Relaxed structures from a DFT study of Bi on Ga's site in free-standing monolayer GaS

They can include metastable forms and reference structures, such as a clean host or a free molecule. Learned potentials proposed many of the starting structures, and made any amorphous part.

A slab (BiGa71S72, charge -1, net moment 1 μB), relaxed in HSE06:
144
Lattice="21.5908 0 0 -10.7954 18.6982 0 0 0 21" pbc="T T F"
S 10.782 2.077 8.034
S 14.395 2.079 8.034
S 8.981 5.186 8.034
S 12.582 5.189 8.016
S 16.187 5.182 8.02
S -3.596 8.319 7.992
S 0.005 8.306 8.04
S 3.597 8.307 8.031
S 7.19 8.301 8.035
S 10.784 8.304 8.018
S 14.385 8.307 8.007
S -5.39 11.427 7.995
S -1.793 11.431 8.022
S 1.807 11.429 8.031
S 5.4 11.43 8.027
S 8.999 11.43 8.038
S 12.58 11.43 8.024
S 0.005 14.548 8.031
S -3.601 14.55 8.043
S 3.611 14.55 8.045
S -1.804 17.66 8.031
S 1.802 17.66 8.025
S -0.01 2.096 8.1
S 7.168 2.077 8.068
S 18.008 2.063 8.128
S -1.801 5.195 8.075
S 1.795 5.174 8.106
S 5.383 5.168 8.068
S -7.197 14.542 8.082
S 7.215 14.554 8.096
S 10.792 14.566 8.135
S -8.982 17.641 8.103
S 8.977 17.648 8.055
S -5.417 17.666 8.11
S 5.415 17.669 8.094
S 3.557 2.053 8.191
Ga 14.388 0.005 9.11
Ga 8.98 3.111 9.109
Ga 12.591 3.114 9.091
Ga 16.188 3.116 9.125
Ga -0.001 6.236 9.141
Ga 3.597 6.237 9.127
Ga 7.184 6.223 9.109
Ga 10.785 6.228 9.087
Ga 14.387 6.227 9.076
Ga 17.973 6.251 9.081
Ga -1.802 9.349 9.083
Ga 1.803 9.35 9.099
Ga 8.992 9.349 9.094
Ga 12.586 9.348 9.078
Ga -5.397 9.35 9.059
Ga 5.394 9.352 9.093
Ga 14.399 12.441 9.086
Ga -3.601 12.464 9.085
Ga 0.005 12.469 9.091
Ga 3.606 12.47 9.1
Ga 7.199 12.459 9.114
Ga 10.793 12.464 9.13
Ga -5.394 15.579 9.146
Ga -1.797 15.585 9.101
Ga 1.807 15.587 9.1
Ga 5.404 15.585 9.145
Ga -3.595 18.695 9.129
Ga 0 18.694 9.093
Ga -1.79 3.127 9.185
Ga 1.751 3.103 9.245
Ga 5.38 3.106 9.18
Ga -8.982 15.587 9.193
Ga 8.992 15.624 9.207
Ga -7.232 18.663 9.249
Ga 7.23 18.675 9.204
Ga 10.78 18.687 9.186
Ga 10.787 6.229 11.547
Ga 14.382 6.23 11.537
Ga 17.942 6.304 11.534
Ga -5.399 9.349 11.519
Ga 12.586 9.341 11.539
Ga -1.806 9.36 11.546
Ga 14.43 12.386 11.538
Ga -3.591 12.454 11.548
Ga 14.365 0.003 11.566
Ga 5.382 3.107 11.641
Ga 8.988 3.115 11.57
Ga 12.59 3.117 11.552
Ga 16.184 3.119 11.583
Ga -1.835 3.235 11.649
Ga 7.191 6.228 11.57
Ga -0.005 6.269 11.603
Ga 3.616 6.282 11.582
Ga 8.995 9.346 11.555
Ga 1.805 9.364 11.561
Ga 5.398 9.361 11.554
Ga 7.185 12.441 11.569
Ga 0.007 12.469 11.55
Ga 3.603 12.468 11.563
Ga 10.793 12.458 11.589
Ga -5.367 15.56 11.608
Ga -1.783 15.579 11.563
Ga 1.804 15.585 11.562
Ga 5.394 15.58 11.606
Ga -3.546 18.689 11.584
Ga 0.01 18.693 11.553
Ga 1.752 3.175 11.708
Ga -8.911 15.496 11.658
Ga 8.959 15.627 11.682
Ga -7.172 18.628 11.713
Ga 7.215 18.646 11.679
Bi 0.312 0.174 11.965
S 10.796 2.076 12.618
S 14.371 2.085 12.634
S 8.998 5.196 12.628
S 12.585 5.198 12.611
S 16.172 5.219 12.617
S -1.885 5.347 12.64
S 7.195 8.312 12.62
S 10.793 8.301 12.613
S 14.392 8.309 12.591
S -3.621 8.356 12.616
S -0.005 8.361 12.632
S 3.612 8.356 12.64
S -5.369 11.383 12.618
S -1.79 11.431 12.612
S 1.8 11.438 12.623
S 5.387 11.414 12.636
S 8.991 11.405 12.638
S 12.605 11.397 12.621
S -7.106 14.391 12.644
S -3.555 14.513 12.636
S 0.011 14.537 12.624
S 3.581 14.533 12.641
S -1.752 17.649 12.641
S 1.783 17.657 12.634
S 3.59 2.074 12.715
S 7.217 2.072 12.661
S 17.968 2.099 12.659
S 5.402 5.214 12.66
S 1.839 5.324 12.68
S 7.158 14.473 12.654
S 10.8 14.515 12.664
S -5.263 17.63 12.683
S 5.316 17.663 12.652
S -0.093 2.653 12.992
S -8.534 17.288 13.008
S 8.688 17.485 12.966

A slab (BiGa71S72, charge -2), relaxed in r2SCAN+rVV10:
144
Lattice="21.4627 0 0 -10.7314 18.5873 0 0 0 21" pbc="T T F"
S -8.753 17.42 7.674
S 8.845 17.472 7.86
S 7.147 8.242 8.035
S 10.737 8.234 8.032
S 3.567 8.258 8.048
S -5.345 11.33 8.024
S 8.938 11.336 8.006
S 12.525 11.332 8.008
S 5.354 11.352 8.025
S -7.114 14.402 7.999
S -3.554 14.447 8.027
S -5.338 17.552 8.021
S -0.014 2.076 8.135
S 7.141 2.062 8.061
S 10.748 2.059 8.074
S 14.351 2.061 8.108
S 5.349 5.144 8.063
S 8.944 5.147 8.051
S 12.538 5.142 8.071
S 16.124 5.125 8.11
S 1.77 5.159 8.125
S -3.56 8.239 8.066
S -0.003 8.246 8.096
S 14.325 8.23 8.055
S -1.778 11.349 8.056
S 1.79 11.359 8.059
S 7.151 14.442 8.094
S 0.015 14.461 8.058
S 3.586 14.465 8.065
S 10.705 14.45 8.061
S -1.773 17.559 8.056
S 1.816 17.559 8.077
S 3.509 2.075 8.177
S -1.771 5.113 8.232
S 5.416 17.572 8.169
S 17.959 2.048 8.278
Ga 10.848 18.324 8.738
Ga -8.909 15.512 9.016
Ga 8.935 3.082 9.131
Ga 3.56 6.19 9.148
Ga 7.139 6.176 9.119
Ga 10.736 6.176 9.122
Ga -5.348 9.279 9.121
Ga 1.79 9.29 9.141
Ga 5.358 9.291 9.106
Ga 8.941 9.282 9.096
Ga 12.526 9.278 9.102
Ga -3.574 12.388 9.109
Ga 0.005 12.394 9.129
Ga 3.585 12.395 9.126
Ga 7.153 12.365 9.109
Ga 10.729 12.371 9.086
Ga 14.319 12.362 9.087
Ga -5.357 15.491 9.086
Ga -1.784 15.49 9.12
Ga 1.803 15.492 9.145
Ga -7.234 18.523 9.097
Ga -3.587 18.576 9.129
Ga 0.015 18.576 9.142
Ga 5.345 3.083 9.165
Ga 12.545 3.08 9.158
Ga 16.128 3.077 9.242
Ga -3.57 6.191 9.195
Ga 0.023 6.194 9.237
Ga 14.331 6.169 9.151
Ga -1.785 9.287 9.15
Ga 5.375 15.483 9.181
Ga 8.935 15.547 9.173
Ga 3.602 18.584 9.19
Ga 1.726 3.079 9.345
Ga 7.291 18.527 9.283
Ga -1.71 3.043 9.408
Bi 0.216 0.447 11.249
Ga 5.367 9.31 11.54
Ga 8.943 9.287 11.533
Ga 12.519 9.289 11.538
Ga -3.59 12.41 11.546
Ga 7.144 12.365 11.536
Ga 10.718 12.376 11.515
Ga 14.299 12.39 11.519
Ga -8.96 15.521 11.468
Ga -5.38 15.512 11.525
Ga -7.313 18.57 11.53
Ga 5.34 3.091 11.596
Ga 8.933 3.083 11.568
Ga 12.539 3.083 11.595
Ga 3.579 6.242 11.58
Ga 7.144 6.183 11.555
Ga 10.732 6.182 11.557
Ga 14.322 6.181 11.589
Ga -3.599 6.26 11.619
Ga -5.371 9.32 11.557
Ga -1.795 9.319 11.588
Ga 1.795 9.316 11.579
Ga -0.003 12.407 11.565
Ga 3.584 12.402 11.565
Ga -1.801 15.497 11.558
Ga 1.791 15.493 11.584
Ga 5.372 15.484 11.615
Ga 8.917 15.605 11.647
Ga -3.615 18.578 11.566
Ga -0.007 18.576 11.577
Ga 3.581 18.577 11.618
Ga 16.139 3.076 11.673
Ga 0.029 6.235 11.678
Ga 1.673 3.1 11.805
Ga 7.329 18.489 11.754
Ga -1.669 3.139 11.895
S 10.746 14.431 12.541
S 7.156 2.057 12.647
S 10.727 2.06 12.645
S 5.371 5.175 12.647
S 8.943 5.158 12.63
S 12.513 5.162 12.65
S 3.605 8.317 12.644
S 7.157 8.259 12.608
S 10.731 8.254 12.613
S 14.304 8.269 12.625
S 5.364 11.35 12.631
S 8.945 11.337 12.609
S -5.382 11.383 12.619
S -1.802 11.396 12.636
S 1.788 11.387 12.638
S 12.515 11.35 12.599
S -7.169 14.448 12.556
S 7.142 14.377 12.617
S -3.594 14.467 12.614
S -0.014 14.467 12.639
S -5.39 17.548 12.607
S -1.806 17.554 12.635
S 3.585 2.03 12.651
S 17.902 2.04 12.746
S 14.301 2.059 12.703
S 16.091 5.181 12.701
S -1.841 5.335 12.734
S 1.862 5.324 12.745
S -3.606 8.337 12.673
S 0.001 8.344 12.683
S 3.56 14.446 12.663
S -8.962 17.445 12.694
S 1.763 17.548 12.668
S 5.33 17.542 12.673
S 8.735 17.33 13.06
S 0.017 2.679 13.326

A slab (BiGa71S72, charge +2), relaxed in HSE06:
144
Lattice="21.5908 0 0 -10.7954 18.6982 0 0 0 21" pbc="T T F"
S 0 2.201 8.141
S -8.888 17.597 8.141
S 8.889 17.597 8.141
S 3.626 2.093 8.198
S 7.21 2.081 8.216
S 10.796 2.079 8.219
S 14.382 2.081 8.216
S 17.966 2.093 8.198
S -1.807 5.201 8.226
S 1.808 5.201 8.226
S 5.408 5.202 8.216
S 9 5.196 8.219
S 12.592 5.196 8.219
S 16.184 5.202 8.216
S -3.6 8.314 8.217
S 0.001 8.309 8.219
S 3.601 8.314 8.217
S 7.199 8.309 8.219
S 10.796 8.306 8.219
S 14.393 8.309 8.219
S -5.395 11.423 8.217
S -1.799 11.426 8.22
S 1.8 11.426 8.22
S 5.396 11.423 8.217
S 8.994 11.414 8.216
S 12.598 11.414 8.216
S -7.194 14.532 8.227
S -3.599 14.543 8.219
S 0 14.543 8.22
S 3.6 14.543 8.219
S 7.195 14.532 8.226
S 10.796 14.512 8.198
S -5.387 17.663 8.227
S -1.795 17.659 8.217
S 1.795 17.659 8.217
S 5.388 17.663 8.226
Ga 0.001 0 8.285
Ga 7.228 0.011 9.288
Ga 10.796 0.005 9.288
Ga 14.363 0.011 9.288
Ga 3.673 0.054 9.284
Ga 17.919 0.054 9.284
Ga 5.446 3.144 9.287
Ga 9.011 3.126 9.29
Ga 12.581 3.126 9.29
Ga 16.145 3.144 9.287
Ga 1.883 3.153 9.284
Ga 19.708 3.153 9.284
Ga 7.213 6.24 9.29
Ga 10.796 6.233 9.29
Ga 14.378 6.24 9.29
Ga 0.001 6.251 9.289
Ga 3.624 6.254 9.288
Ga 17.968 6.254 9.288
Ga 5.403 9.346 9.288
Ga 8.999 9.332 9.29
Ga 12.593 9.332 9.29
Ga 16.189 9.346 9.288
Ga -1.801 9.353 9.287
Ga 1.802 9.353 9.287
Ga 7.192 12.433 9.288
Ga 10.796 12.41 9.287
Ga 14.4 12.433 9.288
Ga -3.595 12.461 9.287
Ga 0 12.465 9.288
Ga 3.596 12.461 9.287
Ga 9.007 15.491 9.284
Ga 12.585 15.491 9.284
Ga -5.381 15.573 9.289
Ga -1.794 15.581 9.287
Ga 1.795 15.581 9.287
Ga 5.382 15.573 9.289
Bi 0 0 11.542
Ga 0.001 6.257 11.747
Ga -5.376 15.569 11.747
Ga 5.377 15.569 11.747
Ga 3.676 0.025 11.753
Ga 7.231 0.012 11.751
Ga 10.796 0.005 11.753
Ga 14.361 0.012 11.751
Ga 17.916 0.025 11.753
Ga 5.436 3.138 11.754
Ga 9.009 3.126 11.754
Ga 12.583 3.126 11.754
Ga 16.156 3.138 11.754
Ga 1.861 3.17 11.753
Ga 19.731 3.17 11.753
Ga 7.212 6.238 11.754
Ga 10.796 6.233 11.755
Ga 14.38 6.238 11.754
Ga 3.626 6.255 11.751
Ga 17.966 6.255 11.751
Ga 5.403 9.346 11.753
Ga 8.999 9.333 11.754
Ga 12.593 9.333 11.754
Ga 16.189 9.346 11.753
Ga -1.802 9.354 11.751
Ga 1.803 9.354 11.751
Ga 7.191 12.43 11.751
Ga 10.796 12.422 11.754
Ga 14.401 12.43 11.751
Ga -3.595 12.46 11.751
Ga 0.001 12.465 11.75
Ga 3.596 12.46 11.751
Ga 8.98 15.502 11.753
Ga 12.612 15.502 11.753
Ga -1.793 15.581 11.751
Ga 1.794 15.581 11.751
S 3.61 2.084 12.821
S 7.205 2.081 12.823
S 10.796 2.078 12.823
S 14.387 2.081 12.823
S 17.982 2.084 12.821
S -1.805 5.208 12.814
S 1.806 5.208 12.814
S 5.405 5.198 12.823
S 8.999 5.195 12.825
S 12.592 5.195 12.825
S 16.187 5.198 12.823
S -3.6 8.314 12.823
S 0.001 8.312 12.82
S 3.601 8.314 12.823
S 7.198 8.31 12.823
S 10.796 8.307 12.825
S 14.394 8.31 12.823
S -5.394 11.423 12.823
S -1.799 11.426 12.819
S 1.8 11.426 12.819
S 5.395 11.423 12.823
S 8.996 11.418 12.823
S 12.596 11.418 12.823
S -7.188 14.531 12.814
S -3.596 14.542 12.82
S 0.001 14.543 12.819
S 3.597 14.542 12.82
S 7.189 14.531 12.814
S 10.796 14.53 12.821
S -5.382 17.658 12.814
S -1.794 17.659 12.823
S 1.795 17.659 12.823
S 5.383 17.658 12.814
S 0 2.153 12.859
S -8.93 17.621 12.859
S 8.931 17.622 12.859

A slab (BiGa71S72, charge +1, net moment 1 μB), relaxed in HSE06:
144
Lattice="21.5908 0 0 -10.7954 18.6982 0 0 0 21" pbc="T T F"
S 7.197 2.081 8.124
S 10.795 2.08 8.118
S 14.393 2.081 8.124
S 0 2.15 8.104
S -1.804 5.198 8.146
S 1.803 5.198 8.146
S 5.401 5.193 8.123
S 8.997 5.195 8.117
S 12.593 5.195 8.117
S 16.189 5.192 8.124
S -3.6 8.313 8.114
S -0.001 8.309 8.124
S 3.599 8.313 8.113
S 7.198 8.309 8.118
S 10.795 8.308 8.117
S 14.392 8.309 8.118
S -5.397 11.425 8.114
S -1.8 11.427 8.119
S 1.799 11.427 8.118
S 5.395 11.425 8.113
S 8.999 11.424 8.123
S 12.591 11.424 8.124
S -7.196 14.537 8.145
S -3.6 14.544 8.124
S -0.001 14.544 8.119
S 3.599 14.544 8.124
S 7.195 14.537 8.146
S -8.933 17.623 8.102
S 8.933 17.623 8.105
S -5.392 17.661 8.145
S -1.797 17.659 8.114
S 1.796 17.659 8.114
S 5.392 17.662 8.146
S 3.598 2.078 8.16
S 17.992 2.077 8.161
S 10.795 14.543 8.16
Ga 0.001 0 8.857
Ga 3.632 0.009 9.218
Ga 7.22 0.008 9.191
Ga 10.795 0.003 9.182
Ga 14.37 0.008 9.191
Ga 17.958 0.009 9.22
Ga 1.823 3.142 9.219
Ga 5.42 3.13 9.203
Ga 9.002 3.123 9.187
Ga 12.588 3.123 9.187
Ga 16.17 3.13 9.204
Ga 19.767 3.141 9.22
Ga -0.001 6.247 9.202
Ga 3.617 6.25 9.19
Ga 7.205 6.235 9.187
Ga 10.795 6.233 9.185
Ga 14.385 6.235 9.187
Ga 17.973 6.249 9.191
Ga 5.4 9.348 9.181
Ga 8.998 9.341 9.187
Ga 12.592 9.341 9.187
Ga 16.19 9.348 9.182
Ga -1.803 9.352 9.186
Ga 1.802 9.352 9.185
Ga 7.191 12.441 9.19
Ga 10.795 12.439 9.203
Ga 14.398 12.441 9.191
Ga -3.598 12.461 9.186
Ga -0.001 12.466 9.184
Ga 3.597 12.461 9.186
Ga 8.986 15.548 9.219
Ga 12.604 15.548 9.218
Ga -5.386 15.575 9.201
Ga -1.796 15.583 9.186
Ga 1.795 15.583 9.186
Ga 5.385 15.575 9.202
Ga 10.795 0.003 11.644
Ga 9.004 3.125 11.65
Ga 12.586 3.125 11.65
Ga 7.208 6.236 11.65
Ga 10.795 6.233 11.647
Ga 5.4 9.348 11.644
Ga 8.999 9.338 11.65
Ga 12.591 9.338 11.65
Ga 16.19 9.348 11.644
Ga -1.804 9.357 11.648
Ga 1.803 9.357 11.648
Ga -3.595 12.458 11.648
Ga -0.001 12.466 11.645
Ga 3.593 12.458 11.648
Ga -1.791 15.582 11.648
Ga 1.79 15.582 11.648
Ga 7.243 0.009 11.65
Ga 14.346 0.009 11.651
Ga 5.423 3.131 11.666
Ga 16.167 3.131 11.667
Ga -1.842 3.197 11.686
Ga 1.842 3.197 11.685
Ga 14.382 6.235 11.65
Ga 0 6.265 11.661
Ga 3.629 6.269 11.65
Ga 17.961 6.269 11.651
Ga 7.18 12.42 11.65
Ga 10.795 12.436 11.666
Ga 14.409 12.421 11.65
Ga -8.95 15.505 11.685
Ga 8.948 15.505 11.686
Ga -5.371 15.566 11.661
Ga 5.37 15.566 11.661
Ga -7.107 18.696 11.684
Ga 7.106 18.695 11.687
Bi 21.588 0.001 11.822
S 3.607 2.083 12.734
S 7.21 2.081 12.725
S 10.795 2.078 12.714
S 14.38 2.081 12.726
S 17.983 2.083 12.735
S 5.406 5.204 12.725
S 9 5.196 12.719
S 12.59 5.196 12.719
S 16.184 5.204 12.726
S -1.826 5.255 12.731
S 1.825 5.255 12.73
S -3.606 8.328 12.723
S 0 8.33 12.722
S 3.605 8.328 12.722
S 7.197 8.31 12.714
S 10.795 8.306 12.719
S 14.393 8.31 12.714
S -5.387 11.412 12.723
S -1.797 11.429 12.715
S 1.796 11.428 12.715
S 5.385 11.412 12.723
S 8.991 11.414 12.725
S 12.598 11.414 12.725
S -7.159 14.491 12.73
S -3.583 14.534 12.722
S -0.001 14.54 12.715
S 3.581 14.533 12.722
S 7.157 14.489 12.73
S 10.795 14.532 12.734
S -5.334 17.652 12.73
S -1.782 17.657 12.723
S 1.78 17.656 12.723
S 5.331 17.652 12.731
S 0 2.364 12.897
S -8.752 17.518 12.894
S 8.748 17.515 12.898

A slab (BiGa71S72, charge +1, net moment 1 μB), relaxed in HSE06:
144
Lattice="21.5908 0 0 -10.7954 18.6982 0 0 0 21" pbc="T T F"
S 0.002 2.147 8.112
S 7.2 2.081 8.121
S 10.799 2.079 8.119
S 14.397 2.08 8.128
S 1.804 5.199 8.146
S 5.403 5.194 8.12
S 9 5.194 8.116
S 12.596 5.193 8.119
S 16.193 5.19 8.129
S -3.598 8.311 8.117
S 0 8.309 8.125
S 3.6 8.314 8.111
S 7.2 8.309 8.116
S 10.797 8.307 8.116
S 14.394 8.307 8.12
S -5.395 11.423 8.114
S -1.799 11.426 8.119
S 1.8 11.427 8.119
S 5.396 11.424 8.111
S 8.999 11.423 8.121
S 12.593 11.422 8.122
S -7.194 14.535 8.14
S -3.598 14.543 8.122
S 0.001 14.543 8.119
S 3.6 14.544 8.125
S 7.196 14.537 8.147
S -8.926 17.619 8.089
S 8.938 17.624 8.114
S -5.388 17.661 8.139
S -1.794 17.659 8.114
S 1.799 17.659 8.116
S 3.6 2.081 8.155
S 17.997 2.075 8.173
S -1.802 5.194 8.153
S 10.793 14.541 8.156
S 5.397 17.662 8.153
Ga -10.781 18.691 8.857
Ga 3.635 0.009 9.208
Ga 7.222 0.008 9.189
Ga 10.797 0.003 9.183
Ga 14.372 0.007 9.195
Ga 17.962 0.006 9.232
Ga 1.827 3.143 9.22
Ga 5.423 3.13 9.2
Ga 9.004 3.123 9.186
Ga 12.591 3.122 9.19
Ga 16.173 3.128 9.211
Ga 19.771 3.139 9.231
Ga 0.002 6.247 9.205
Ga 7.207 6.235 9.185
Ga 10.797 6.232 9.185
Ga 14.388 6.233 9.19
Ga 17.976 6.248 9.196
Ga 3.619 6.25 9.188
Ga 5.401 9.347 9.179
Ga 9 9.34 9.185
Ga 12.594 9.339 9.186
Ga 16.192 9.347 9.183
Ga -1.802 9.352 9.187
Ga 1.803 9.352 9.185
Ga 7.192 12.439 9.188
Ga 10.796 12.437 9.2
Ga 14.399 12.44 9.189
Ga -3.597 12.461 9.185
Ga 0 12.465 9.185
Ga 3.599 12.461 9.185
Ga 8.987 15.545 9.221
Ga 12.605 15.546 9.208
Ga -5.385 15.575 9.197
Ga -1.795 15.583 9.185
Ga 1.796 15.583 9.187
Ga 5.386 15.573 9.205
Ga 7.239 0.01 11.649
Ga 10.793 0.003 11.646
Ga 9.006 3.124 11.649
Ga 7.21 6.236 11.648
Ga 10.797 6.232 11.648
Ga 3.632 6.272 11.648
Ga 5.401 9.347 11.642
Ga 9 9.337 11.648
Ga 12.592 9.337 11.649
Ga 16.19 9.35 11.646
Ga 1.804 9.357 11.648
Ga 7.179 12.417 11.648
Ga 14.407 12.425 11.65
Ga -3.596 12.46 11.648
Ga -0.001 12.466 11.646
Ga 3.593 12.457 11.648
Ga -1.793 15.582 11.648
Ga 1.789 15.581 11.65
Ga 3.685 0.005 11.673
Ga 14.346 0.007 11.655
Ga 5.425 3.133 11.662
Ga 12.589 3.124 11.653
Ga 16.172 3.129 11.674
Ga -1.835 3.199 11.698
Ga 1.846 3.202 11.686
Ga 14.385 6.234 11.653
Ga 0.003 6.267 11.664
Ga 17.963 6.27 11.655
Ga -1.803 9.358 11.65
Ga 10.795 12.434 11.663
Ga 8.944 15.499 11.688
Ga 12.634 15.506 11.673
Ga -5.374 15.569 11.656
Ga 5.369 15.563 11.665
Ga 7.107 18.687 11.699
Bi 21.567 0.012 11.82
S 3.611 2.085 12.73
S 7.21 2.081 12.724
S 10.796 2.078 12.716
S 14.382 2.079 12.731
S 17.988 2.08 12.742
S 5.408 5.205 12.723
S 9.001 5.196 12.718
S 12.591 5.196 12.721
S 16.186 5.204 12.731
S -1.823 5.259 12.737
S 1.831 5.26 12.731
S -3.606 8.331 12.725
S 0.001 8.332 12.724
S 3.607 8.329 12.722
S 7.198 8.31 12.712
S 10.796 8.305 12.718
S 14.394 8.31 12.716
S -5.389 11.416 12.722
S -1.798 11.43 12.716
S 1.796 11.429 12.715
S 5.385 11.41 12.722
S 8.992 11.412 12.723
S 12.598 11.414 12.724
S -7.165 14.498 12.726
S -3.587 14.536 12.72
S -0.003 14.54 12.716
S 3.579 14.531 12.724
S 7.155 14.482 12.732
S 10.796 14.529 12.731
S 5.328 17.648 12.737
S -5.343 17.655 12.725
S -1.786 17.657 12.722
S 1.778 17.655 12.725
S 0.013 2.376 12.907
S -8.776 17.533 12.868
S 8.741 17.498 12.911

A slab (BiGa71S72, charge +1, net moment 1 μB), relaxed in HSE06:
144
Lattice="21.5908 0 0 -10.7954 18.6982 0 0 0 21" pbc="T T F"
S 7.196 2.081 8.122
S 10.794 2.08 8.115
S 14.391 2.082 8.118
S -0.001 2.152 8.1
S -1.804 5.2 8.14
S 1.804 5.198 8.143
S 5.401 5.193 8.122
S 8.997 5.195 8.114
S 12.592 5.196 8.113
S 16.188 5.194 8.118
S -3.6 8.314 8.11
S 0 8.31 8.121
S 3.599 8.313 8.112
S 7.198 8.309 8.116
S 10.795 8.309 8.114
S 14.391 8.31 8.115
S -5.396 11.425 8.111
S -1.8 11.427 8.116
S 1.799 11.427 8.116
S 5.396 11.425 8.112
S 8.999 11.424 8.121
S 12.591 11.425 8.121
S -7.196 14.538 8.145
S -3.6 14.544 8.123
S -0.001 14.543 8.116
S 3.599 14.543 8.121
S 7.195 14.537 8.142
S -8.936 17.625 8.111
S 8.931 17.623 8.098
S -5.393 17.661 8.146
S -1.797 17.659 8.111
S 1.795 17.659 8.11
S 5.39 17.661 8.14
S 3.598 2.077 8.16
S 17.991 2.079 8.153
S 10.796 14.544 8.159
Ga 21.584 0.003 8.856
Ga 3.633 0.009 9.221
Ga 7.22 0.008 9.189
Ga 10.795 0.003 9.179
Ga 14.369 0.008 9.186
Ga 17.956 0.009 9.212
Ga 1.823 3.142 9.216
Ga 5.42 3.13 9.202
Ga 9.001 3.123 9.184
Ga 12.587 3.123 9.183
Ga 16.169 3.131 9.196
Ga 19.765 3.143 9.212
Ga -0.001 6.248 9.198
Ga 3.617 6.249 9.189
Ga 7.205 6.235 9.185
Ga 10.795 6.233 9.182
Ga 14.384 6.236 9.182
Ga 17.973 6.25 9.185
Ga 5.4 9.348 9.18
Ga 8.998 9.341 9.185
Ga 12.592 9.341 9.184
Ga 16.19 9.348 9.178
Ga -1.803 9.352 9.183
Ga 1.802 9.352 9.183
Ga 7.192 12.441 9.188
Ga 10.795 12.439 9.201
Ga 14.399 12.441 9.189
Ga -3.598 12.461 9.184
Ga 0 12.466 9.182
Ga 3.597 12.462 9.183
Ga 8.986 15.549 9.215
Ga 12.604 15.547 9.22
Ga -5.385 15.575 9.202
Ga -1.796 15.584 9.184
Ga 1.795 15.584 9.183
Ga 5.384 15.575 9.197
Ga 7.245 0.008 11.649
Ga 10.796 0.004 11.641
Ga 14.348 0.009 11.646
Ga 9.003 3.125 11.647
Ga 12.586 3.125 11.646
Ga 7.208 6.236 11.648
Ga 10.795 6.233 11.645
Ga 14.382 6.236 11.646
Ga 3.628 6.268 11.649
Ga 17.961 6.268 11.646
Ga 5.4 9.348 11.643
Ga 8.999 9.338 11.648
Ga 12.591 9.339 11.647
Ga 16.19 9.347 11.641
Ga -1.804 9.357 11.645
Ga 1.803 9.357 11.646
Ga 7.182 12.422 11.648
Ga 14.411 12.419 11.649
Ga -3.594 12.457 11.646
Ga 0 12.466 11.643
Ga 3.594 12.459 11.646
Ga -1.79 15.582 11.647
Ga 1.791 15.582 11.645
Ga 17.901 0 11.677
Ga 5.422 3.131 11.665
Ga 16.165 3.132 11.659
Ga -1.845 3.197 11.678
Ga 1.841 3.196 11.682
Ga -0.001 6.264 11.658
Ga 10.795 12.437 11.664
Ga -8.944 15.502 11.687
Ga 8.949 15.506 11.681
Ga -5.369 15.565 11.662
Ga 5.37 15.567 11.657
Ga -7.102 18.693 11.687
Bi -10.786 18.694 11.821
S 3.606 2.083 12.733
S 7.21 2.08 12.724
S 10.795 2.079 12.711
S 14.38 2.081 12.72
S 17.98 2.085 12.727
S 5.406 5.204 12.724
S 9 5.197 12.716
S 12.59 5.197 12.715
S 16.183 5.204 12.72
S -1.827 5.254 12.726
S 1.824 5.254 12.728
S -3.605 8.327 12.719
S -0.001 8.329 12.719
S 3.605 8.328 12.72
S 7.197 8.31 12.713
S 10.795 8.306 12.716
S 14.393 8.31 12.711
S -5.385 11.41 12.721
S -1.796 11.428 12.713
S 1.797 11.429 12.713
S 5.386 11.413 12.72
S 8.992 11.414 12.723
S 12.599 11.414 12.723
S -7.155 14.486 12.731
S -3.58 14.533 12.721
S 0.001 14.54 12.713
S 3.582 14.534 12.719
S 7.158 14.492 12.727
S 10.795 14.534 12.732
S -5.328 17.651 12.731
S -1.779 17.657 12.721
S 1.782 17.657 12.719
S 5.333 17.654 12.726
S -0.004 2.36 12.887
S -8.737 17.509 12.902
S 8.752 17.523 12.885
